Relaxed structures from a DFT study of SiH2Cl adsorbed on Si-terminated C54-TiSi2(111) precovered with 4.4 CH3CH(CH3)O per nm²

They can include metastable forms and reference structures, such as a clean host or a free molecule. Learned potentials proposed many of the starting structures, and made any amorphous part.

A slab (C18ClH44O6Si49Ti24), relaxed in rev-vdW-DF2 with the first 30 atoms held:
142
Lattice="11.8869 0 0 -3.2621 11.4608 0 0 0 25" pbc="T T F"
Si 0.07 2.651 6
Si 6.014 2.651 6
Si 2.945 6.471 6
Si 8.889 6.471 6
Si -0.123 10.292 6
Si 5.82 10.292 6
Si 3.042 1.896 6.934
Si 8.986 1.896 6.934
Si -0.026 5.716 6.934
Si 5.917 5.716 6.934
Si 2.849 9.536 6.934
Si 8.792 9.536 6.934
Ti 5.072 0.384 7.256
Ti 11.016 0.384 7.256
Ti 2.004 4.204 7.256
Ti 7.947 4.204 7.256
Ti -1.065 8.024 7.256
Ti 4.879 8.024 7.256
Ti -0.968 3.448 8.19
Ti 4.975 3.448 8.19
Ti 1.907 7.269 8.19
Ti 7.85 7.269 8.19
Ti -1.162 11.089 8.19
Ti 4.782 11.089 8.19
Si 1.062 1.936 8.512
Si 7.005 1.936 8.512
Si 3.937 5.757 8.512
Si 9.88 5.757 8.512
Si 0.868 9.577 8.512
Si 6.812 9.577 8.512
Si 3.976 1.193 9.44
Si 6.849 5.009 9.438
Si 3.844 8.874 9.438
Si 9.93 1.2 9.451
Si 0.91 5.024 9.481
Si -2.143 8.863 9.457
Si 2.923 3.445 9.704
Si 8.878 3.447 9.717
Si -0.17 7.287 9.717
Si 5.806 7.276 9.73
Si 2.728 11.097 9.739
Si 8.667 11.102 9.765
Si 5.869 2.679 10.536
Si 2.905 6.542 10.514
Si 8.744 6.459 10.469
Si -0.076 2.721 10.585
Si -0.191 10.369 10.69
Si 5.743 10.37 10.67
Ti 1.953 1.212 11.088
Ti 7.891 1.225 11.098
Ti 4.852 4.946 11.068
Ti 1.843 8.813 11.063
Ti 7.758 8.769 11.137
Ti -1.091 5.012 11.246
Ti 1.926 4.197 11.89
Ti 7.804 4.241 11.851
Ti 4.759 8.1 11.889
Ti 4.939 0.371 12.005
Ti 10.863 0.356 12.037
Si 0.93 6.557 12.006
Ti -1.071 8.062 12.017
Si 3.929 2.702 12.191
Si 9.871 2.717 12.212
Si -2.173 10.365 12.154
Si 3.773 10.368 12.174
Si 6.557 6.462 12.257
Si 8.823 6.612 12.769
Si 3.227 6.316 12.873
Si 6.238 2.515 13.031
Si 0.372 2.405 13.109
H -0.949 4.761 13.139
Si 6.311 9.455 13.447
Si 0.62 9.417 13.491
O 0.738 11.142 13.741
O 6.588 11.154 13.75
Si -0.801 6.186 13.824
H 7.215 0.004 14.566
H 3.263 1.39 14.578
H 9.249 1.466 14.579
H 0.465 5.879 14.556
O 6.383 2.623 14.698
H -1.818 11.149 14.718
O 0.53 2.324 14.784
H 2.723 3.865 14.812
H 7.494 4.386 14.796
C 9.325 0.425 14.942
H 5.048 4.937 14.874
H 9.252 8.759 14.923
O 1.467 9.059 14.874
C 3.497 0.381 14.955
O 6.542 8.906 14.986
H 1.794 7.019 15.05
H 7.449 7.073 15.293
C 6.808 3.793 15.433
H 0.296 4.284 15.396
H 3.919 8.206 15.449
C 4.703 11.374 15.362
Cl 9.851 5.537 15.547
C -1.02 11.176 15.472
H 5.47 0.934 15.659
C 0.813 3.379 15.738
C 1.784 7.922 15.685
H 4.761 10.331 15.692
H 11.323 0.585 15.769
C 2.3 3.672 15.812
C 5.591 4.631 15.782
C 7.384 8.061 15.785
H -0.807 10.155 15.818
C 8.77 8.667 15.909
C 4.564 0.452 16.031
C 10.307 0.334 16.09
H 7.62 0.523 16.209
H 1.867 0.293 16.33
H 2.855 2.837 16.264
H 5.895 5.537 16.324
H -0.272 7.664 16.348
C 3.178 8.107 16.256
H 8.475 2.797 16.404
H 4.911 4.053 16.423
H 2.472 4.57 16.427
H 8.712 9.662 16.366
H 1.534 10.911 16.413
H 9.4 8.027 16.54
H 7.014 10.794 16.532
C 7.556 3.335 16.674
C 0.734 7.765 16.776
H 4.177 1.064 16.863
H 10.005 1.055 16.863
H 3.444 7.227 16.863
H 3.226 9 16.898
H 11.036 2.941 17.059
C 0.243 3.015 17.098
H 5.703 7.542 17.07
C 6.735 7.904 17.154
H 6.914 2.674 17.279
H 7.842 4.202 17.287
H 0.936 6.864 17.376
H 0.746 8.64 17.446
H 0.657 2.063 17.467
H 6.719 8.868 17.687
H 0.501 3.806 17.819
H 7.314 7.189 17.759

A slab (C18ClH44O6Si49Ti24), relaxed in rev-vdW-DF2 with the first 30 atoms held:
142
Lattice="11.8869 0 0 -3.2621 11.4608 0 0 0 25" pbc="T T F"
Si 0.07 2.651 6
Si 6.014 2.651 6
Si 2.945 6.471 6
Si 8.889 6.471 6
Si -0.123 10.292 6
Si 5.82 10.292 6
Si 3.042 1.896 6.934
Si 8.986 1.896 6.934
Si -0.026 5.716 6.934
Si 5.917 5.716 6.934
Si 2.849 9.536 6.934
Si 8.792 9.536 6.934
Ti 5.072 0.384 7.256
Ti 11.016 0.384 7.256
Ti 2.004 4.204 7.256
Ti 7.947 4.204 7.256
Ti -1.065 8.024 7.256
Ti 4.879 8.024 7.256
Ti -0.968 3.448 8.19
Ti 4.975 3.448 8.19
Ti 1.907 7.269 8.19
Ti 7.85 7.269 8.19
Ti -1.162 11.089 8.19
Ti 4.782 11.089 8.19
Si 1.062 1.936 8.512
Si 7.005 1.936 8.512
Si 3.937 5.757 8.512
Si 9.88 5.757 8.512
Si 0.868 9.577 8.512
Si 6.812 9.577 8.512
Si 3.983 1.19 9.445
Si 9.921 1.196 9.445
Si 6.833 5.008 9.439
Si -2.151 8.866 9.431
Si 3.835 8.871 9.427
Si 0.92 5.031 9.484
Si 2.918 3.439 9.723
Si 8.863 3.446 9.71
Si -0.175 7.292 9.7
Si 5.802 7.287 9.704
Si 2.728 11.098 9.736
Si 8.656 11.104 9.748
Si 5.866 2.679 10.54
Si 2.901 6.527 10.521
Si 8.745 6.458 10.479
Si -0.054 2.739 10.573
Si -0.192 10.341 10.726
Si 5.751 10.369 10.695
Ti 1.847 8.799 11.036
Ti 1.958 1.186 11.065
Ti 7.89 1.219 11.097
Ti 4.829 4.935 11.082
Ti 7.75 8.762 11.086
Ti -1.092 5.023 11.246
Ti 1.948 4.239 11.945
Ti 7.793 4.241 11.855
Ti 4.759 8.103 11.86
Ti 10.873 0.343 12.015
Ti 4.962 0.352 11.979
Si 0.937 6.606 12.013
Ti -1.137 8.04 11.984
Si 3.933 2.659 12.211
Si 9.83 2.71 12.177
Si 6.542 6.461 12.22
Si -2.191 10.355 12.172
Si 3.8 10.389 12.168
Si 8.793 6.607 12.794
Si 0.375 2.331 12.886
Si 3.229 6.396 12.899
Si 6.258 2.53 13.046
H -0.881 4.703 13.084
Si 6.176 9.359 13.495
Si -0.815 6.13 13.773
Si -0.278 9.526 13.801
O 0.887 10.809 13.773
O 6.74 10.978 13.778
O 1.107 3.55 13.896
H 5.779 0.344 14.474
H 0.462 6.054 14.527
O 6.434 2.507 14.724
H 3.093 9.5 14.738
H 10.187 1.277 14.789
H 2.892 3.057 14.801
C 1.745 11.167 14.936
H 7.164 4.442 14.991
H 6.157 6.732 14.993
O 6.494 8.782 15.021
C 9.975 0.233 15.077
H 7.839 0.616 15.082
C 1.871 3.321 15.133
H 4.706 4.544 15.182
H 1.292 1.245 15.329
H 3.82 1.417 15.44
H 2.336 5.431 15.405
O -0.542 9.556 15.438
H 8.735 11.006 15.425
Cl 9.898 5.309 15.47
H 3.991 7.777 15.533
C 2.433 9.946 15.496
C 6.645 3.654 15.573
C 8.606 0.141 15.707
C 6.144 7.572 15.716
H 1.723 9.19 15.837
C 4.27 0.556 15.947
C 1.242 2.182 15.9
H 5.092 10.554 15.895
C 5.291 4.163 16.034
C 1.91 4.585 15.966
H -1.843 8.032 15.958
C 7.803 11.166 15.986
H 0.189 2.425 16.113
H 0.597 7.223 16.1
H 0.9 4.849 16.31
H 8.198 7.269 16.341
C 4.753 7.7 16.32
H 8.51 2.91 16.39
C -1.043 8.631 16.424
H 3.044 10.246 16.358
H 7.502 10.213 16.43
H 4.732 3.345 16.512
H 0.234 11.452 16.475
H 8.624 0.662 16.675
H 5.005 0.943 16.67
C 7.526 3.246 16.742
H 11.254 0.431 16.79
H 2.546 4.407 16.846
H 5.407 4.97 16.769
C 7.2 7.351 16.787
H 1.764 2.024 16.856
H 4.517 6.824 16.939
C 0.062 7.708 16.926
H 4.702 8.592 16.963
H 7.049 2.436 17.316
H 7.002 6.421 17.34
H -2.368 10.137 17.285
H 7.685 4.104 17.413
H -0.381 6.917 17.548
H 7.191 8.185 17.507
H 0.785 8.267 17.54
C -1.598 9.428 17.597
H -0.785 9.984 18.091
H -2.036 8.739 18.334

A slab (C18ClH44O6Si49Ti24), relaxed in rev-vdW-DF2 with the first 30 atoms held:
142
Lattice="11.8869 0 0 -3.2621 11.4608 0 0 0 25" pbc="T T F"
Si 0.07 2.651 6
Si 6.014 2.651 6
Si 2.945 6.471 6
Si 8.889 6.471 6
Si -0.123 10.292 6
Si 5.82 10.292 6
Si 3.042 1.896 6.934
Si 8.986 1.896 6.934
Si -0.026 5.716 6.934
Si 5.917 5.716 6.934
Si 2.849 9.536 6.934
Si 8.792 9.536 6.934
Ti 5.072 0.384 7.256
Ti 11.016 0.384 7.256
Ti 2.004 4.204 7.256
Ti 7.947 4.204 7.256
Ti -1.065 8.024 7.256
Ti 4.879 8.024 7.256
Ti -0.968 3.448 8.19
Ti 4.975 3.448 8.19
Ti 1.907 7.269 8.19
Ti 7.85 7.269 8.19
Ti -1.162 11.089 8.19
Ti 4.782 11.089 8.19
Si 1.062 1.936 8.512
Si 7.005 1.936 8.512
Si 3.937 5.757 8.512
Si 9.88 5.757 8.512
Si 0.868 9.577 8.512
Si 6.812 9.577 8.512
Si 3.992 1.202 9.444
Si 0.915 5.017 9.447
Si -2.167 8.842 9.43
Si 9.929 1.2 9.45
Si 6.854 5.025 9.453
Si 3.817 8.851 9.451
Si 2.928 3.45 9.718
Si 8.879 3.453 9.724
Si -0.148 7.27 9.733
Si 5.795 7.285 9.698
Si 2.734 11.088 9.729
Si 8.666 11.102 9.746
Si 5.877 2.737 10.536
Si 8.786 6.502 10.549
Si -0.257 10.377 10.506
Si -0.055 2.692 10.579
Si 2.819 6.513 10.568
Si 5.756 10.341 10.709
Ti 1.987 1.192 11.136
Ti 7.897 1.201 11.081
Ti -1.068 4.991 11.124
Ti 4.834 5.021 11.14
Ti 1.783 8.811 11.07
Ti 7.78 8.768 11.111
Ti 1.875 4.198 11.872
Ti 7.874 4.197 11.938
Ti 4.798 8.043 11.891
Ti 10.883 0.347 11.989
Ti 5.024 0.412 11.965
Ti -1.113 8.024 12.005
Si 9.973 2.702 12.227
Si 3.906 2.75 12.23
Si 0.936 6.512 12.217
Si 6.784 6.516 12.163
Si 3.755 10.315 12.176
Si -2.19 10.368 12.212
Si 0.157 10.044 12.802
Si 6.243 2.41 12.866
Si 9.082 6.208 12.926
Si 0.443 2.39 13.113
Si 3.213 6.336 13.115
Si 5.926 9.423 13.676
O 6.736 10.958 13.783
O 7.082 3.473 13.911
H -0.662 8.155 13.927
O 1.026 11.014 13.903
H 10.364 1.304 14.646
Si -1.558 7.069 14.613
H 7.997 1.205 14.663
O 0.712 2.012 14.748
H 6.482 5.284 14.682
O 3.312 6.203 14.806
H 1.51 8.217 14.78
H 3.508 1.201 14.878
C 9.947 0.357 15.007
H 4.582 3.71 15.034
C 6.684 4.272 15.077
H -1.414 10.842 15.111
C 3.854 0.188 15.151
H -0.591 6.144 15.248
H 1.459 3.842 15.34
H -1.065 3.885 15.286
H 1.35 5.784 15.291
O 6.024 9.077 15.287
C 8.51 0.593 15.416
H 5.914 0.717 15.545
H 8.763 4.684 15.504
H 4.701 11.114 15.542
C 5.431 3.733 15.734
C 2.194 6.37 15.697
H 4.55 7.688 15.701
H 8.599 11.115 15.692
C 0.859 3.017 15.769
C 1.76 7.826 15.778
C -0.526 10.837 15.757
H -0.196 9.801 15.906
C 7.879 4.276 16.012
H 6.895 6.775 16.045
C 5.07 0.233 16.052
H 5.608 2.731 16.144
C 7.601 11.305 16.101
C -0.51 3.548 16.174
Cl 9.483 8.117 16.215
C 5.334 8.245 16.234
H 2.558 8.45 16.196
H 8.105 3.25 16.334
H 2.102 10.669 16.321
H 8.486 1.126 16.38
H 0.877 7.917 16.43
H 5.157 4.401 16.563
H 7.231 10.395 16.576
H 2.643 2.188 16.707
H 10.788 2.765 16.675
H -0.815 11.24 16.737
C 6.318 7.261 16.837
H 10.96 0.633 16.862
H -0.416 4.399 16.868
H 7.677 4.884 16.904
H 4.842 0.782 16.978
C 1.6 2.425 16.96
H 2.934 4.791 16.99
H 3.987 9.825 16.952
C 2.576 5.825 17.065
H 1.101 1.507 17.299
C 4.735 9.119 17.334
H 5.779 6.495 17.415
H 3.373 6.434 17.516
H 7.027 7.768 17.507
H 1.706 5.849 17.739
H 1.604 3.139 17.796
H 5.525 9.695 17.838
H 4.245 8.484 18.088

A slab (C18ClH44O6Si49Ti24), relaxed in rev-vdW-DF2 with the first 30 atoms held:
142
Lattice="11.8869 0 0 -3.2621 11.4608 0 0 0 25" pbc="T T F"
Si 0.07 2.651 6
Si 6.014 2.651 6
Si 2.945 6.471 6
Si 8.889 6.471 6
Si -0.123 10.292 6
Si 5.82 10.292 6
Si 3.042 1.896 6.934
Si 8.986 1.896 6.934
Si -0.026 5.716 6.934
Si 5.917 5.716 6.934
Si 2.849 9.536 6.934
Si 8.792 9.536 6.934
Ti 5.072 0.384 7.256
Ti 11.016 0.384 7.256
Ti 2.004 4.204 7.256
Ti 7.947 4.204 7.256
Ti -1.065 8.024 7.256
Ti 4.879 8.024 7.256
Ti -0.968 3.448 8.19
Ti 4.975 3.448 8.19
Ti 1.907 7.269 8.19
Ti 7.85 7.269 8.19
Ti -1.162 11.089 8.19
Ti 4.782 11.089 8.19
Si 1.062 1.936 8.512
Si 7.005 1.936 8.512
Si 3.937 5.757 8.512
Si 9.88 5.757 8.512
Si 0.868 9.577 8.512
Si 6.812 9.577 8.512
Si 6.841 5.011 9.438
Si -2.141 8.864 9.441
Si 3.832 8.876 9.432
Si 3.985 1.186 9.455
Si 9.933 1.198 9.451
Si 0.907 5.025 9.493
Si 2.927 3.436 9.707
Si 8.874 3.445 9.718
Si -0.168 7.289 9.718
Si 5.795 7.28 9.707
Si 2.732 11.103 9.746
Si 8.666 11.101 9.755
Si 5.868 2.691 10.545
Si 8.74 6.445 10.461
Si 2.886 6.535 10.514
Si -0.087 2.72 10.562
Si -0.194 10.373 10.727
Si 5.74 10.366 10.701
Ti 1.947 1.222 11.113
Ti 7.894 1.223 11.097
Ti 4.839 4.955 11.062
Ti 7.751 8.749 11.075
Ti 1.835 8.802 11.064
Ti -1.087 5.007 11.301
Ti 1.952 4.213 11.88
Ti 7.801 4.253 11.853
Ti 4.753 8.112 11.857
Ti 4.962 0.367 11.992
Ti 10.879 0.355 11.994
Si 0.925 6.569 12.041
Ti -1.095 8.076 12.008
Si 3.967 2.703 12.231
Si 9.856 2.693 12.226
Si -2.179 10.377 12.189
Si 3.779 10.391 12.211
Si 6.536 6.47 12.257
Si 8.785 6.662 12.758
Si 3.215 6.367 12.882
Si 0.35 2.437 13.043
Si 6.323 2.478 13.03
H -0.952 4.775 13.205
Si 6.069 9.376 13.537
Si -0.856 6.231 13.818
Si 0.024 9.45 13.767
O 6.777 10.93 13.765
O 0.853 10.966 13.8
H 4.803 1.223 14.632
O 0.534 2.373 14.715
O 6.632 2.483 14.688
H 0.334 6.032 14.703
H 10.509 1.164 14.792
H 2.165 4.5 14.94
C 4.407 0.289 15.045
H 7.094 4.493 14.991
C 10.254 0.138 15.085
H 4.616 4.225 15.058
H 5.863 6.786 15.067
O 6.299 8.813 15.076
H -2.819 11.014 15.115
H 2.421 1.146 15.163
H 3.037 10.719 15.203
H 8.176 0.672 15.331
H 3.729 8.095 15.342
H -0.272 4.136 15.435
Cl 9.565 5.622 15.432
O 0.167 9.188 15.389
C 6.649 3.646 15.549
C 0.476 3.392 15.739
C 3.146 0.629 15.806
C 5.815 7.648 15.763
C 8.187 10.972 15.774
C 8.979 0.183 15.899
C 1.835 4.048 15.89
C 5.225 3.99 15.945
H -0.981 7.549 15.92
C 2.25 11.112 15.865
H 7.982 9.931 16.043
H 2.58 3.306 16.196
H 1.505 7.089 16.177
C 4.374 7.863 16.203
H 5.396 10.648 16.226
H -0.588 11.21 16.249
H 8.541 3.085 16.439
C -0.298 8.27 16.388
H 5.971 0.432 16.49
H 4.769 3.136 16.468
H 1.886 10.301 16.503
H 3.419 1.311 16.627
H 5.2 4.856 16.623
H 7.781 7.275 16.606
H 11.685 0.08 16.683
H 1.799 4.84 16.652
H 3.985 6.954 16.686
H 9.165 0.792 16.797
C 7.519 3.33 16.753
H 10.903 2.318 16.942
C 6.746 7.418 16.945
H 4.311 8.692 16.926
C 0.008 2.776 17.049
C 0.899 7.541 16.973
H -1.946 9.534 17.041
H 7.101 2.478 17.313
H 0.72 2.017 17.407
H 7.569 4.2 17.424
H 6.441 6.525 17.511
H 1.535 8.234 17.546
C -1.083 9.006 17.465
H 6.707 8.284 17.625
H 0.558 6.744 17.651
H -0.069 3.567 17.811
H -0.447 9.728 18
H -1.46 8.273 18.195

A slab (C18H42O6Si48Ti24), relaxed in rev-vdW-DF2 with the first 30 atoms held:
138
Lattice="11.8869 0 0 -3.2621 11.4608 0 0 0 25" pbc="T T F"
Si 0.07 2.651 6
Si 6.014 2.651 6
Si 2.945 6.471 6
Si 8.889 6.471 6
Si -0.123 10.292 6
Si 5.82 10.292 6
Si 3.042 1.896 6.934
Si 8.986 1.896 6.934
Si -0.026 5.716 6.934
Si 5.917 5.716 6.934
Si 2.849 9.536 6.934
Si 8.792 9.536 6.934
Ti 5.072 0.384 7.256
Ti 11.016 0.384 7.256
Ti 2.004 4.204 7.256
Ti 7.947 4.204 7.256
Ti -1.065 8.024 7.256
Ti 4.879 8.024 7.256
Ti -0.968 3.448 8.19
Ti 4.975 3.448 8.19
Ti 1.907 7.269 8.19
Ti 7.85 7.269 8.19
Ti -1.162 11.089 8.19
Ti 4.782 11.089 8.19
Si 1.062 1.936 8.512
Si 7.005 1.936 8.512
Si 3.937 5.757 8.512
Si 9.88 5.757 8.512
Si 0.868 9.577 8.512
Si 6.812 9.577 8.512
Si 0.919 5.018 9.449
Si 6.862 5.018 9.449
Si 3.979 1.194 9.451
Si 9.923 1.194 9.451
Si -2.108 8.857 9.46
Si 3.835 8.857 9.46
Si 2.931 3.449 9.701
Si 8.874 3.449 9.701
Si -0.141 7.269 9.726
Si 5.803 7.269 9.726
Si 2.724 11.084 9.749
Si 8.667 11.084 9.749
Si -0.081 2.691 10.539
Si 5.863 2.691 10.539
Si 2.829 6.49 10.525
Si 8.773 6.49 10.525
Si -0.202 10.368 10.684
Si 5.742 10.368 10.684
Ti 1.943 1.223 11.107
Ti 7.887 1.223 11.107
Ti -1.067 4.98 11.107
Ti 4.877 4.98 11.107
Ti 1.824 8.793 11.089
Ti 7.767 8.793 11.089
Ti 1.89 4.221 11.857
Ti 7.833 4.221 11.857
Ti -1.13 8.079 11.917
Ti 4.814 8.079 11.917
Ti 4.93 0.366 12.011
Ti 10.873 0.366 12.011
Si 3.921 2.731 12.202
Si 9.864 2.731 12.202
Si 0.785 6.498 12.223
Si 6.729 6.498 12.222
Si -2.181 10.352 12.175
Si 3.763 10.352 12.175
Si 3.14 6.394 12.868
Si 9.084 6.394 12.868
Si 0.285 2.521 13.032
Si 6.228 2.522 13.032
Si 0.423 9.446 13.455
Si 6.366 9.447 13.455
O 0.71 11.14 13.757
O 6.653 11.14 13.757
H 3.405 1.45 14.614
H 9.349 1.45 14.613
O 0.499 2.589 14.702
O 6.437 2.589 14.703
H -1.854 11.434 14.662
H 4.091 11.433 14.662
H 4.439 4.414 14.844
H 10.388 4.415 14.843
H 0.476 6.924 14.93
H 6.419 6.924 14.93
O 1.019 8.933 14.927
O 6.962 8.933 14.928
C 3.515 0.411 14.974
C 9.459 0.412 14.974
H 0.988 4.584 15.02
H 6.926 4.585 15.018
C -1.091 11.362 15.448
C 4.853 11.362 15.449
C 0.457 3.76 15.541
C 6.396 3.762 15.54
H 2.919 7.19 15.463
H 8.862 7.192 15.462
C 0.822 7.704 15.64
C 6.766 7.704 15.64
H 5.523 0.758 15.698
H 11.467 0.761 15.697
C -0.989 4.17 15.788
C 4.95 4.171 15.789
H -1.031 10.324 15.8
H 4.914 10.325 15.802
C 4.577 0.341 16.055
C 10.522 0.342 16.054
C 2.153 7.295 16.246
C 8.097 7.296 16.245
H 1.841 0.53 16.287
H 7.785 0.532 16.287
H 4.41 3.345 16.276
H 10.356 3.344 16.273
H -1.2 8.194 16.258
H 4.744 8.193 16.259
H -1.042 5.051 16.446
H 4.898 5.053 16.445
H 1.462 10.766 16.387
H 7.408 10.767 16.385
H 2.223 3.127 16.627
H 8.164 3.132 16.625
C -0.24 7.917 16.71
C 5.704 7.916 16.711
C 1.186 3.425 16.833
C 7.127 3.429 16.832
H 2.066 6.334 16.775
H 8.01 6.335 16.774
H 4.242 0.945 16.915
H 10.187 0.945 16.914
H 2.488 8.061 16.964
H 8.432 8.062 16.963
H -0.388 6.998 17.297
H 5.556 6.997 17.297
H 0.677 2.598 17.352
H 6.62 2.601 17.352
H 0.073 8.717 17.399
H 6.016 8.716 17.4
H 1.201 4.295 17.508
H 7.141 4.299 17.506
